Relaxed crystal structures

NdSF (P4/nmm), relaxed in PBE:
{"group": "P4/nmm", "origin": 2, "cell": {"a": 3.955, "c": 7.002}, "sites": [["Nd", "2c", 0.25, 0.25, 0.2298], ["S", "2c", 0.25, 0.25, 0.6464], ["F", "2a", 0.75, 0.25, 0]]}

CaNd2S2F4 (I4/mmm), relaxed in PBE:
{"group": "I4/mmm", "cell": {"a": 3.938, "c": 19.519}, "sites": [["Ca", "2a", 0, 0, 0], ["Nd", "4e", 0, 0, 0.3473], ["S", "4e", 0, 0, 0.1975], ["F", "8g", 0, 0.5, 0.0693]]}

LiNdS2 (R-3m), relaxed in PBE:
{"group": "R-3m", "cell": {"a": 4.061, "c": 18.674}, "sites": [["Nd", "3a", 0, 0, 0], ["Li", "3b", 0, 0, 0.5], ["S", "6c", 0, 0, 0.2477]]}

NdZrB2S (P3m1), relaxed in PBE:
{"group": "P3m1", "cell": {"a": 3.381, "c": 7.6}, "sites": [["B", "1b", "1/3", "2/3", 0], ["B", "1c", "2/3", "1/3", -0.0063], ["Nd", "1a", 0, 0, 0.2597], ["S", "1b", "1/3", "2/3", 0.5509], ["Zr", "1a", 0, 0, 0.7791]]}

NdCrB2S (P3m1), relaxed in PBE:
{"group": "P3m1", "cell": {"a": 3.262, "c": 7.206}, "sites": [["B", "1b", "1/3", "2/3", 0.0044], ["B", "1c", "2/3", "1/3", 0], ["Nd", "1a", 0, 0, 0.2789], ["S", "1b", "1/3", "2/3", 0.601], ["Cr", "1a", 0, 0, 0.7994]]}

NdNbB2S (P3m1), relaxed in PBE:
{"group": "P3m1", "cell": {"a": 3.293, "c": 7.526}, "sites": [["B", "1b", "1/3", "2/3", -0.0046], ["B", "1c", "2/3", "1/3", 0], ["Nd", "1a", 0, 0, 0.2601], ["S", "1b", "1/3", "2/3", 0.5663], ["Nb", "1a", 0, 0, 0.7864]]}

NaB3S (P4/mbm), relaxed in PBE:
{"group": "P4/mbm", "cell": {"a": 7.981, "c": 4.235}, "sites": [["Na", "4g", 0.3396, 0.8396, 0], ["B", "4e", 0, 0, 0.1986], ["S", "4h", 0.1416, 0.6416, 0.5], ["B", "8j", 0.1339, 0.0705, 0.5]]}
